Relaxed point defects in Ba6CuAg (P-31c)

Each is one defect in a periodic cell, named by the atoms that it adds and removes. Nearby atoms may have rearranged, and its site needn't be the most stable one. Unless it was free, the lattice is the bulk crystal's, which may come from another functional.

One Ba vacancy (Ag6Ba35Cu6, net moment 2.2 μB), relaxed in r2SCAN:
47
Lattice="-12.0408 -6.9518 0 12.0408 -6.9518 0 -24.0816 0 15.4651" pbc="T T T"
Cu -4.029 -6.954 0.014
Ba 2.666 -9.233 1.843
Ba -9.392 -6.921 1.847
Ba 2.717 -4.645 1.848
Ba -1.336 -11.636 1.889
Ba -5.322 -9.254 1.894
Ba 6.654 -6.972 1.892
Ba -1.377 -6.938 1.9
Ba -5.34 -4.665 1.903
Ba -1.299 -2.291 1.887
Ag -0.024 -9.286 3.88
Ag -8.044 -9.239 3.859
Ag -3.986 -2.332 3.9
Ba -10.757 -9.224 5.841
Ba 1.379 -6.945 5.816
Ba -10.694 -4.701 5.794
Ba -6.745 -11.606 5.86
Ba -2.666 -9.297 5.939
Ba -6.638 -6.962 5.884
Ba -14.695 -6.926 5.869
Ba -2.667 -4.665 5.922
Ba -6.706 -2.296 5.879
Cu -12.025 -6.951 7.674
Cu -20.088 -6.969 7.752
Cu -4.007 -6.985 7.782
Ba -17.367 -11.61 9.646
Ba -21.444 -9.257 9.605
Ba -17.465 -6.927 9.648
Ba -9.434 -6.948 9.595
Ba -21.441 -4.677 9.6
Ba -13.375 -9.078 9.693
Ba -25.481 -7.02 9.683
Ba -17.397 -2.307 9.658
Ag -15.763 -4.648 11.455
Ag -20.101 -11.595 11.588
Ag -24.144 -4.607 11.562
Ba -22.887 -11.64 13.458
Ba -18.597 -4.669 13.504
Ba -26.781 -9.225 13.612
Ba -18.78 -9.246 13.577
Ba -30.743 -6.951 13.567
Ba -14.713 -6.981 13.627
Ba -22.684 -6.895 13.579
Ba -26.792 -4.664 13.585
Ba -22.735 -2.307 13.574
Cu -12.034 -6.956 15.434
Cu -20.031 -6.909 15.436

One Cu vacancy (Ag6Ba36Cu5, net moment 0.8 μB), relaxed in r2SCAN:
47
Lattice="-12.0408 -6.9518 0 12.0408 -6.9518 0 -24.0816 0 15.4651" pbc="T T T"
Cu 4.014 -6.952 0.016
Ba -1.293 -11.565 1.854
Ba -5.298 -9.25 1.89
Ba 2.714 -9.26 1.922
Ba -9.369 -7.001 1.854
Ba -1.381 -6.915 1.89
Ba 6.662 -6.923 1.922
Ba -5.362 -4.69 1.89
Ba 2.665 -4.672 1.922
Ba -1.379 -2.289 1.854
Ag -8 -9.27 3.864
Ag -0.012 -9.245 3.864
Ag -4.028 -2.34 3.864
Ba -6.706 -11.622 5.846
Ba -10.745 -9.231 5.794
Ba -2.703 -9.244 5.838
Ba -14.663 -6.934 5.794
Ba -6.654 -6.94 5.838
Ba 1.378 -6.948 5.846
Ba -10.715 -4.69 5.794
Ba -2.683 -4.671 5.838
Ba -6.712 -2.285 5.846
Cu -20.068 -6.952 7.74
Cu -12.041 -6.952 7.733
Cu -4.014 -6.952 7.725
Ba -17.369 -11.619 9.619
Ba -21.398 -9.233 9.627
Ba -25.459 -6.955 9.619
Ba -17.428 -6.963 9.627
Ba -21.378 -4.659 9.627
Ba -17.375 -2.281 9.619
Ba -13.367 -9.214 9.671
Ba -9.419 -6.969 9.671
Ba -13.337 -4.672 9.671
Ag -20.053 -11.563 11.601
Ag -24.069 -4.659 11.601
Ag -16.081 -4.633 11.601
Ba -26.746 -9.231 13.543
Ba -30.744 -6.98 13.543
Ba -26.796 -4.644 13.543
Ba -22.703 -11.614 13.611
Ba -18.72 -9.214 13.575
Ba -22.701 -6.988 13.575
Ba -14.713 -6.902 13.611
Ba -18.783 -4.653 13.575
Ba -22.788 -2.339 13.611
Cu -28.095 -6.952 15.449

One Ag vacancy (Ag5Ba36Cu6, net moment 0.9 μB), relaxed in r2SCAN:
47
Lattice="-12.0408 -6.9518 0 12.0408 -6.9518 0 -24.0816 0 15.4651" pbc="T T T"
Cu -0.02 -13.892 0.013
Cu 4.014 -6.975 0.013
Cu -3.993 -6.94 0.013
Ba -5.318 -9.254 1.882
Ba -9.395 -6.93 1.882
Ba 6.662 -6.939 1.905
Ba -5.349 -4.664 1.905
Ba 2.672 -4.671 1.882
Ba -1.313 -2.301 1.905
Ba -1.298 -11.628 1.96
Ba 2.692 -9.213 1.96
Ba -1.395 -6.965 1.96
Ag -8.027 -9.269 3.859
Ag -4.014 -2.317 3.873
Ba -6.692 -11.616 5.828
Ba -10.728 -9.252 5.828
Ba -2.692 -9.213 5.772
Ba 1.395 -6.965 5.772
Ba -6.662 -6.939 5.828
Ba -10.743 -4.677 5.772
Ba -14.687 -6.93 5.851
Ba -2.672 -4.671 5.851
Ba -6.723 -2.302 5.851
Cu -4.014 -6.975 7.72
Cu -20.089 -6.94 7.72
Cu -12.02 -6.94 7.72
Ba -17.349 -11.627 9.649
Ba -21.416 -9.248 9.593
Ba -13.365 -9.211 9.649
Ba -25.433 -6.971 9.593
Ba -17.449 -6.969 9.649
Ba -9.394 -6.951 9.619
Ba -21.392 -4.66 9.619
Ba -13.355 -4.637 9.593
Ba -17.377 -2.293 9.619
Ag -20.076 -11.582 11.599
Ag -24.082 -4.643 11.599
Ag -16.047 -4.63 11.599
Ba -30.714 -6.969 13.549
Ba -18.773 -4.676 13.549
Ba -22.758 -2.259 13.549
Ba -22.767 -11.588 13.605
Ba -26.748 -9.248 13.605
Ba -18.745 -9.245 13.579
Ba -22.73 -6.971 13.605
Ba -14.688 -6.951 13.579
Ba -26.771 -4.66 13.579

One interstitial H atom (Ag4Ba24Cu4H, net moment 0.6 μB), relaxed in r2SCAN with the lattice free:
33
Lattice="-4.0488 -7.0277 -0.005 -8.1011 0.0021 -0.0168 -0.0658 0.0146 -30.5301" pbc="T T T"
H -6.819 -2.465 -29.553
Ba -9.372 -2.329 -28.789
Ba -5.62 -0.21 -28.805
Ba -5.533 -4.61 -28.705
Ag -4.005 -2.339 -26.736
Ba -10.776 -4.743 -24.845
Ba -2.623 0.002 -24.803
Ba -6.733 -2.312 -24.737
Cu -8.074 0.009 -22.926
Ba -9.458 -7.014 -21.069
Ba -5.356 -4.715 -21.068
Ba -9.408 -2.307 -21.068
Ag -8.076 -4.677 -19.1
Ba -10.812 -4.701 -17.156
Ba -6.743 -2.293 -17.152
Ba -2.645 0 -17.141
Cu -12.136 -7.016 -15.298
Ba -5.37 -4.704 -13.435
Ba -9.427 -2.297 -13.448
Ba -5.426 0.007 -13.439
Ag -4.042 -2.334 -11.467
Ba -6.715 -7.014 -9.514
Ba -10.816 -4.711 -9.525
Ba -6.775 -2.289 -9.526
Cu -12.154 -7.015 -7.67
Ba -5.404 -4.693 -5.82
Ba -1.342 -2.3 -5.798
Ba -5.452 0.004 -5.791
Ag -8.106 -4.651 -3.841
Ba -2.764 -4.71 -1.934
Ba -2.732 -0.045 -1.935
Ba -6.798 -2.361 -1.701
Cu -4.191 -6.893 -0.101
